Relaxed structures from a DFT study of these cases:
- (cyclopentadienyl)tris(dimethylamido)hafnium adsorbed on a full inhibitor layer of CF3COOH (bound by CF3COOH → C2O2F3* + ½ H2; 6.1 per nm²) on bare Cu(111)
- the reaction [C2F3O2]* + HfCp(NMe2)3 → NMe2* + [C2F3O2]Hf(C5H5)(NMe2)2* (HfCp(NMe2)3 = (cyclopentadienyl)tris(dimethylamido)hafnium) at a full inhibitor layer of CF3COOH (bound by CF3COOH → C2O2F3* + ½ H2; 6.1 per nm²) on bare Cu(111)
- the reaction HfCp(NMe2)3 → C11H22HfN3* + H* (by C-H scission; HfCp(NMe2)3 = (cyclopentadienyl)tris(dimethylamido)hafnium) at a full inhibitor layer of CF3COOH (bound by CF3COOH → C2O2F3* + ½ H2; 6.1 per nm²) on bare Cu(111)
- the reaction HfCp(NMe2)3 → Hf(C5H5)(NMe2)2* + NMe2* (HfCp(NMe2)3 = (cyclopentadienyl)tris(dimethylamido)hafnium) at a full inhibitor layer of CF3COOH (bound by CF3COOH → C2O2F3* + ½ H2; 6.1 per nm²) on bare Cu(111)
- (cyclopentadienyl)tris(dimethylamido)hafnium adsorbed on a full inhibitor layer of CF3COOH (bound by CF3COOH → C2O2F3* + ½ H2; 6.1 per nm²), less one molecule per cell, on bare Cu(111)
- the reaction HfCp(NMe2)3 → C11H22HfN3* + H* (by C-H scission; HfCp(NMe2)3 = (cyclopentadienyl)tris(dimethylamido)hafnium) at a full inhibitor layer of CF3COOH (bound by CF3COOH → C2O2F3* + ½ H2; 6.1 per nm²), less one molecule per cell, on bare Cu(111)
- the reaction HfCp(NMe2)3 → Hf(C5H5)(NMe2)2* + NMe2* (HfCp(NMe2)3 = (cyclopentadienyl)tris(dimethylamido)hafnium) at a full inhibitor layer of CF3COOH (bound by CF3COOH → C2O2F3* + ½ H2; 6.1 per nm²), less one molecule per cell, on bare Cu(111)
- the reaction [C2F3O2]* + HfCp(NMe2)3 → NMe2* + [C2F3O2]Hf(C5H5)(NMe2)2* (HfCp(NMe2)3 = (cyclopentadienyl)tris(dimethylamido)hafnium) at a full inhibitor layer of CF3COOH (bound by CF3COOH → C2O2F3* + ½ H2; 6.1 per nm²), less one molecule per cell, on bare Cu(111)

They can include metastable forms and reference structures, such as a clean host or a free molecule. Learned potentials proposed many of the starting structures, and made any amorphous part.

A slab (C27Cu108F24H23HfN3O16), relaxed in r2SCAN+rVV10 with the first 54 atoms held:
202
Lattice="13.0813 0 0 -6.5407 11.3288 0 0 0 30" pbc="T T F"
Cu 2.907 0 6
Cu 7.267 0 6
Cu 11.628 0 6
Cu 0.727 1.259 6
Cu 5.087 1.259 6
Cu 9.448 1.259 6
Cu -1.454 2.518 6
Cu 2.907 2.518 6
Cu 7.267 2.518 6
Cu 0.727 3.776 6
Cu 5.087 3.776 6
Cu 9.448 3.776 6
Cu -1.454 5.035 6
Cu 2.907 5.035 6
Cu 7.267 5.035 6
Cu -3.634 6.294 6
Cu 0.727 6.294 6
Cu 5.087 6.294 6
Cu -1.454 7.553 6
Cu 2.907 7.553 6
Cu 7.267 7.553 6
Cu -3.634 8.811 6
Cu 0.727 8.811 6
Cu 5.087 8.811 6
Cu -5.814 10.07 6
Cu -1.453 10.07 6
Cu 2.907 10.07 6
Cu 1.454 0 8.056
Cu 5.814 0 8.056
Cu 10.174 0 8.056
Cu -0.727 1.259 8.056
Cu 3.634 1.259 8.056
Cu 7.994 1.259 8.056
Cu 1.454 2.518 8.056
Cu 5.814 2.518 8.056
Cu 10.174 2.518 8.056
Cu -0.727 3.776 8.056
Cu 3.634 3.776 8.056
Cu 7.994 3.776 8.056
Cu -2.907 5.035 8.056
Cu 1.454 5.035 8.056
Cu 5.814 5.035 8.056
Cu -0.727 6.294 8.056
Cu 3.634 6.294 8.056
Cu 7.994 6.294 8.056
Cu -2.907 7.553 8.056
Cu 1.454 7.553 8.056
Cu 5.814 7.553 8.056
Cu -5.087 8.811 8.056
Cu -0.727 8.811 8.056
Cu 3.634 8.811 8.056
Cu -2.907 10.07 8.056
Cu 1.454 10.07 8.056
Cu 5.814 10.07 8.056
Cu -2.157 6.245 10.049
Cu 8.703 7.578 10.041
Cu 4.35 0.005 10.126
Cu 10.882 1.252 10.076
Cu 0.02 2.485 10.079
Cu 2.166 3.743 10.098
Cu -2.166 3.773 10.074
Cu -0.013 5.028 10.13
Cu 4.349 5 10.071
Cu 8.702 4.987 10.058
Cu 2.145 6.311 10.139
Cu 6.541 6.252 10.079
Cu -0.007 7.538 10.115
Cu 4.316 7.538 10.103
Cu -2.206 8.776 10.103
Cu 6.493 8.797 10.062
Cu -4.326 10.045 10.138
Cu 4.322 10.034 10.103
Cu 0.007 10.065 10.111
Cu -6.531 11.319 10.066
Cu 2.19 1.24 10.166
Cu 6.54 1.264 10.161
Cu 4.353 2.5 10.158
Cu 8.716 2.508 10.166
Cu 6.523 3.748 10.162
Cu 2.167 8.809 10.202
Cu 2.168 11.32 10.16
Cu 9.422 6.306 11.891
Cu 11.64 2.464 12.011
Cu 2.866 5.039 12.048
Cu 5.083 6.261 12.03
Cu 7.242 7.543 12.022
Cu 7.254 10.007 12.033
Cu 5.097 11.275 12.023
Cu 0.73 3.759 12.091
Cu 9.562 3.853 12.103
Cu -1.506 7.461 12.061
Cu 5.091 8.774 12.142
Cu -1.502 10.003 12.056
Cu 0.696 1.168 12.162
Cu 5.054 1.236 12.186
Cu 9.486 1.29 12.17
Cu 2.864 2.527 12.209
Cu 7.303 2.562 12.245
Cu 5.061 3.804 12.178
Cu 7.303 5.074 12.173
Cu 0.668 6.246 12.204
Cu 0.664 8.776 12.18
Cu 2.91 10.073 12.242
Cu -3.657 11.261 12.22
Cu 0.699 11.317 12.17
Cu 2.91 7.502 12.267
Cu -3.643 8.716 12.335
O -0.683 3.305 13.675
O -2.557 4.46 14.039
O 7.077 0.032 14.137
O 9.883 1.31 14.126
O 4.786 4.061 14.142
Cu -3.097 6.271 14.146
O 5.181 8.544 14.096
O 0.541 0.943 14.172
O 5.106 1.121 14.183
O 2.836 2.925 14.2
O 7.62 5.07 14.172
H 7.373 7.42 14.249
O 0.55 8.648 14.173
O 3.15 10.395 14.229
O -3.969 11.307 14.188
O 7.437 2.831 14.275
O 0.31 6.405 14.26
O 3.227 7.446 14.34
N -3.681 8.042 14.261
C -1.427 4.002 14.382
C 9.862 0.202 14.712
C 1.547 0.454 14.723
C 6.087 0.545 14.691
C 3.79 3.554 14.704
C 0.492 7.545 14.737
C 4.288 7.962 14.749
C 7.587 3.962 14.764
C 8.039 8.083 14.809
H -1.766 8.763 14.772
H 7.63 9.095 14.77
C -2.776 8.74 15.18
H -3.097 9.769 15.326
C -0.95 4.202 15.829
F 0.368 4.196 15.933
H 8.01 7.745 15.854
C 10.197 0.266 16.219
C 6.045 0.354 16.218
C 3.7 3.854 16.215
C 4.682 7.781 16.235
H -2.756 8.242 16.159
C 1.511 0.361 16.272
C 7.87 4.046 16.284
F -1.426 5.37 16.33
F 5.416 6.659 16.327
C 0.728 7.654 16.27
F 11.53 0.302 16.36
F 3.101 5.048 16.37
F 9.206 4.125 16.478
F -1.041 10.468 16.494
F -1.425 3.219 16.599
F 1.337 8.749 16.623
F 5.438 8.791 16.673
F -5.651 10.555 16.65
F 2.746 0.309 16.794
F 7.268 0.348 16.755
F 5.311 1.263 16.849
F 0.863 1.383 16.825
F 9.698 1.356 16.805
F 4.902 3.929 16.788
F 7.348 5.147 16.836
F 1.272 6.606 16.824
F 2.976 2.957 16.886
F 3.209 10.525 16.89
F 7.43 2.991 16.957
F -0.573 7.75 16.993
F 3.647 7.658 17.07
H 8.604 6.951 17.976
H -0.602 5.124 18.388
H -3.643 8.452 18.373
H 1.111 4.763 18.605
H 0.534 10.317 18.558
C -3.922 7.47 18.764
H -2.141 10.399 18.775
H 9.45 4.795 18.889
C 0.188 5.008 19.141
N -2.753 6.694 19.162
Hf -0.94 7.556 19.181
C -0.048 9.897 19.362
C -1.464 9.936 19.478
H 8.474 7.621 19.61
C 9.927 5.393 19.673
H -0.097 4.153 19.764
N 0.333 6.226 19.939
H -2.297 4.839 20.053
H 9.206 5.507 20.493
H 2.338 5.905 20.482
C 0.464 9.21 20.478
H 1.507 9.004 20.659
C -1.822 9.266 20.673
C 1.358 6.068 20.945
H -2.825 9.12 21.044
C -0.629 8.797 21.282
H 1.146 5.198 21.579
H 1.418 6.947 21.582
H -0.57 8.233 22.201

A slab (C16Cu108F24O16), relaxed in r2SCAN+rVV10 with the first 54 atoms held:
164
Lattice="13.0813 0 0 -6.5407 11.3288 0 0 0 25" pbc="T T F"
Cu 2.907 0 6
Cu 7.267 0 6
Cu 11.628 0 6
Cu 0.727 1.259 6
Cu 5.087 1.259 6
Cu 9.448 1.259 6
Cu -1.454 2.518 6
Cu 2.907 2.518 6
Cu 7.267 2.518 6
Cu 0.727 3.776 6
Cu 5.087 3.776 6
Cu 9.448 3.776 6
Cu -1.454 5.035 6
Cu 2.907 5.035 6
Cu 7.267 5.035 6
Cu -3.634 6.294 6
Cu 0.727 6.294 6
Cu 5.087 6.294 6
Cu -1.454 7.553 6
Cu 2.907 7.553 6
Cu 7.267 7.553 6
Cu -3.634 8.811 6
Cu 0.727 8.811 6
Cu 5.087 8.811 6
Cu -5.814 10.07 6
Cu -1.453 10.07 6
Cu 2.907 10.07 6
Cu 1.454 0 8.056
Cu 5.814 0 8.056
Cu 10.174 0 8.056
Cu -0.727 1.259 8.056
Cu 3.634 1.259 8.056
Cu 7.994 1.259 8.056
Cu 1.454 2.518 8.056
Cu 5.814 2.518 8.056
Cu 10.174 2.518 8.056
Cu -0.727 3.776 8.056
Cu 3.634 3.776 8.056
Cu 7.994 3.776 8.056
Cu -2.907 5.035 8.056
Cu 1.454 5.035 8.056
Cu 5.814 5.035 8.056
Cu -0.727 6.294 8.056
Cu 3.634 6.294 8.056
Cu 7.994 6.294 8.056
Cu -2.907 7.553 8.056
Cu 1.454 7.553 8.056
Cu 5.814 7.553 8.056
Cu -5.087 8.811 8.056
Cu -0.727 8.811 8.056
Cu 3.634 8.811 8.056
Cu -2.907 10.07 8.056
Cu 1.454 10.07 8.056
Cu 5.814 10.07 8.056
Cu 2.188 1.237 10.138
Cu 10.875 1.241 10.075
Cu 0.014 2.487 10.078
Cu 4.354 2.512 10.136
Cu 2.143 3.751 10.096
Cu 10.9 3.772 10.078
Cu -0.025 5.023 10.117
Cu 4.354 5.007 10.082
Cu 8.727 5.024 10.137
Cu -2.179 6.244 10.101
Cu 2.142 6.297 10.109
Cu 6.549 6.265 10.09
Cu -0.013 7.537 10.101
Cu 4.331 7.536 10.093
Cu 8.721 7.525 10.067
Cu -2.177 8.803 10.05
Cu 6.513 8.782 10.088
Cu 4.336 10.021 10.112
Cu -4.346 10.058 10.088
Cu 0.008 10.071 10.134
Cu -2.192 11.325 10.13
Cu 6.534 11.314 10.064
Cu 6.551 1.268 10.155
Cu 8.723 2.523 10.171
Cu 6.521 3.762 10.164
Cu 2.171 8.807 10.153
Cu 2.157 11.32 10.161
Cu 11.621 2.441 12.001
Cu 2.86 5.026 12.038
Cu 5.103 6.27 12.044
Cu 7.263 10.011 12.044
Cu 5.092 11.262 12.047
Cu 0.69 1.175 12.125
Cu 5.049 1.255 12.128
Cu 2.839 2.515 12.138
Cu 0.686 3.77 12.132
Cu 0.661 6.244 12.148
Cu -1.492 7.541 12.053
Cu 7.306 7.554 12.098
Cu -3.648 8.788 12.103
Cu -1.499 9.999 12.101
Cu 9.474 1.264 12.168
Cu 7.291 2.569 12.215
Cu 5.036 3.811 12.221
Cu 9.558 3.86 12.151
Cu 7.297 5.098 12.169
Cu -3.605 6.358 12.176
Cu 2.92 7.489 12.159
Cu 0.71 8.782 12.154
Cu 5.137 8.757 12.193
Cu 2.923 10.047 12.195
Cu -3.656 11.269 12.22
Cu 0.688 11.322 12.224
O -0.756 3.396 13.585
O 10.278 4.232 13.98
Cu -2.768 7.776 14.04
O 0.493 0.834 14.057
O 5.001 1.166 14.062
O 9.774 1.18 14.105
O 2.652 2.897 14.053
O 7.385 5.123 14.132
O 0.242 6.338 14.088
O 3.192 7.269 14.099
O 5.178 8.332 14.138
O 0.603 8.568 14.098
O 3.078 10.265 14.148
O 6.929 0.017 14.196
O 7.381 2.874 14.155
O 4.576 4.062 14.175
O -4.051 11.126 14.174
C -1.66 3.89 14.326
C 0.324 7.473 14.622
C 9.681 0.068 14.678
C 1.431 0.255 14.66
C 5.891 0.525 14.668
C 3.544 3.54 14.657
C 7.397 4.003 14.694
C 4.18 7.79 14.668
C -1.312 3.935 15.828
F 0 3.981 16.021
F -1.551 7.639 15.989
C 5.547 0.226 16.142
C -0.145 7.576 16.084
F -1.696 10.4 16.138
C 9.705 0.1 16.223
C 3.253 3.789 16.155
C 7.5 4.003 16.237
F 2.549 4.933 16.243
C 4.193 7.687 16.21
F 7.045 10.15 16.241
C -5.357 11.31 16.161
F 11.302 2.819 16.393
F -1.885 4.983 16.418
F 10.982 0.114 16.63
F 8.79 3.951 16.589
F 4.834 6.562 16.551
F 0.459 0.939 16.724
F 4.776 1.171 16.67
F 9.101 1.188 16.689
F 2.519 2.808 16.675
F 2.952 7.63 16.699
F 0.251 8.672 16.684
F 2.571 10.354 16.735
F 6.886 2.938 16.753
F 6.973 5.102 16.763
F 0.157 6.537 16.826
F 4.827 8.712 16.765
F -4.223 11.172 16.838
F 6.614 0.065 16.907
F 4.361 3.919 16.87

A slab (C27Cu108F24H23HfN3O16), relaxed in r2SCAN+rVV10 with the first 54 atoms held:
202
Lattice="13.0813 0 0 -6.5407 11.3288 0 0 0 30" pbc="T T F"
Cu 2.907 0 6
Cu 7.267 0 6
Cu 11.628 0 6
Cu 0.727 1.259 6
Cu 5.087 1.259 6
Cu 9.448 1.259 6
Cu -1.454 2.518 6
Cu 2.907 2.518 6
Cu 7.267 2.518 6
Cu 0.727 3.776 6
Cu 5.087 3.776 6
Cu 9.448 3.776 6
Cu -1.454 5.035 6
Cu 2.907 5.035 6
Cu 7.267 5.035 6
Cu -3.634 6.294 6
Cu 0.727 6.294 6
Cu 5.087 6.294 6
Cu -1.454 7.553 6
Cu 2.907 7.553 6
Cu 7.267 7.553 6
Cu -3.634 8.811 6
Cu 0.727 8.811 6
Cu 5.087 8.811 6
Cu -5.814 10.07 6
Cu -1.453 10.07 6
Cu 2.907 10.07 6
Cu 1.454 0 8.056
Cu 5.814 0 8.056
Cu 10.174 0 8.056
Cu -0.727 1.259 8.056
Cu 3.634 1.259 8.056
Cu 7.994 1.259 8.056
Cu 1.454 2.518 8.056
Cu 5.814 2.518 8.056
Cu 10.174 2.518 8.056
Cu -0.727 3.776 8.056
Cu 3.634 3.776 8.056
Cu 7.994 3.776 8.056
Cu -2.907 5.035 8.056
Cu 1.454 5.035 8.056
Cu 5.814 5.035 8.056
Cu -0.727 6.294 8.056
Cu 3.634 6.294 8.056
Cu 7.994 6.294 8.056
Cu -2.907 7.553 8.056
Cu 1.454 7.553 8.056
Cu 5.814 7.553 8.056
Cu -5.087 8.811 8.056
Cu -0.727 8.811 8.056
Cu 3.634 8.811 8.056
Cu -2.907 10.07 8.056
Cu 1.454 10.07 8.056
Cu 5.814 10.07 8.056
Cu 6.511 6.273 10.037
Cu 10.898 1.218 10.1
Cu 2.198 1.255 10.092
Cu 6.541 1.256 10.102
Cu 0.005 2.522 10.07
Cu 4.34 2.524 10.143
Cu 8.704 2.483 10.103
Cu 6.513 3.735 10.09
Cu 10.89 3.76 10.059
Cu 0.005 5.029 10.148
Cu 4.325 4.997 10.105
Cu 8.719 5.027 10.068
Cu -2.187 6.267 10.093
Cu 0.016 7.537 10.1
Cu 8.721 7.545 10.073
Cu 4.319 7.557 10.102
Cu -2.196 8.819 10.136
Cu 6.516 8.812 10.074
Cu -4.354 10.031 10.098
Cu -0.021 10.034 10.134
Cu -2.169 11.304 10.103
Cu 2.179 11.303 10.122
Cu 6.523 11.309 10.084
Cu 2.151 3.762 10.16
Cu 2.178 6.299 10.174
Cu 2.178 8.812 10.202
Cu 4.346 10.073 10.175
Cu 0.748 1.256 12.03
Cu 11.621 2.493 12.017
Cu 7.246 5.021 12.008
Cu 5.069 6.26 12.033
Cu -1.457 7.53 12.039
Cu 7.195 7.499 12.003
Cu 7.231 0.002 12.089
Cu 5.089 1.234 12.099
Cu 9.474 1.279 12.128
Cu 9.412 3.771 12.056
Cu -1.515 5.005 12.115
Cu 9.375 6.229 12.133
Cu 5.092 8.794 12.123
Cu -5.783 10.035 12.061
Cu -3.63 11.295 12.074
Cu 2.92 2.448 12.234
Cu 7.261 2.489 12.194
Cu 0.682 3.717 12.221
Cu 5.111 3.766 12.211
Cu 2.888 5.009 12.157
Cu 0.685 6.275 12.195
Cu -3.666 8.712 12.235
Cu 0.682 8.827 12.187
Cu 11.708 0.015 12.256
Cu 2.924 7.552 12.272
Cu -1.509 10.078 12.279
Cu 2.895 10.124 12.266
N -3.865 7.343 13.715
H 7.072 7.245 13.937
O -1.794 4.472 13.998
O -5.435 10.251 13.962
O 9.754 1.395 14.073
O 7.448 2.93 14.142
O 2.854 4.898 14.091
H -1.79 7.295 14.12
O 0.523 8.671 14.135
O 5.22 8.659 14.063
O 3.002 2.655 14.21
O 0.193 3.432 14.179
O 5.586 4.189 14.174
O 0.531 6.419 14.176
O 12.385 0.236 14.272
O 3.224 7.653 14.298
O 2.944 10.499 14.254
O -2.105 10.119 14.364
C 8.002 7.284 14.531
C -0.881 3.88 14.628
C -2.75 7.25 14.65
C -6.213 10.966 14.644
C 9.595 0.328 14.709
C 6.613 3.684 14.684
C 2.969 3.81 14.689
C 0.548 7.553 14.697
C 4.261 8.186 14.723
F 0.361 11.313 14.953
F 5.262 1.373 15.177
H -2.776 6.304 15.198
H 8.009 6.387 15.157
H 7.917 8.164 15.169
H -2.78 8.079 15.354
C -1.789 10.447 15.51
C 5.794 0.241 15.657
F 1.939 0.667 15.952
C -1.16 3.731 16.141
C -5.649 11.154 16.07
C 9.497 0.515 16.244
C 3.072 3.935 16.228
C 6.916 4.05 16.163
C 0.5 7.608 16.236
C 4.526 8.292 16.243
F 8.213 4.356 16.3
F 10.621 3.548 16.365
F 8.674 1.528 16.532
F 3.479 5.146 16.595
F 6.204 5.098 16.564
F -0.788 7.486 16.641
F 5.562 7.5 16.563
F 4.89 9.547 16.555
F -5.181 9.986 16.553
O -2.266 9.991 16.594
F -0.489 2.726 16.681
F 3.937 3.039 16.731
F 0.937 8.782 16.683
F 10.689 0.803 16.765
F 1.881 3.704 16.794
F -0.8 4.865 16.768
F 1.199 6.633 16.799
F 2.487 10.753 16.849
F 6.137 0.428 16.933
F 0.059 0.312 16.967
F 6.644 3.032 16.984
F 3.492 7.955 16.996
H -4.007 7.891 17.125
H -3.545 6.336 17.829
H 2.791 1.256 17.898
C -3.923 7.341 18.061
H 8.146 7.231 18.476
Hf -2.229 9.849 18.701
C 3.073 0.745 18.8
N -3.036 8.028 18.981
H 1.163 8.031 19.114
H 1.597 10.317 19.148
H 5.076 1.609 19.221
H -0.482 7.394 19.237
H -5.216 10.754 19.209
N -0.333 9.502 19.313
H 6.875 0.175 19.464
C 4.282 0.935 19.509
C -4.245 11.124 19.501
C 0.19 8.17 19.598
C 0.662 10.491 19.693
H -2.596 6.333 20.153
C -2.981 7.356 20.264
C 4.26 0.094 20.645
C -3.511 10.717 20.64
H -3.975 7.288 20.728
H 0.342 8.03 20.678
H 0.892 10.435 20.768
H -2.317 7.881 20.956
H 5.04 0 21.384
H -3.83 9.991 21.373
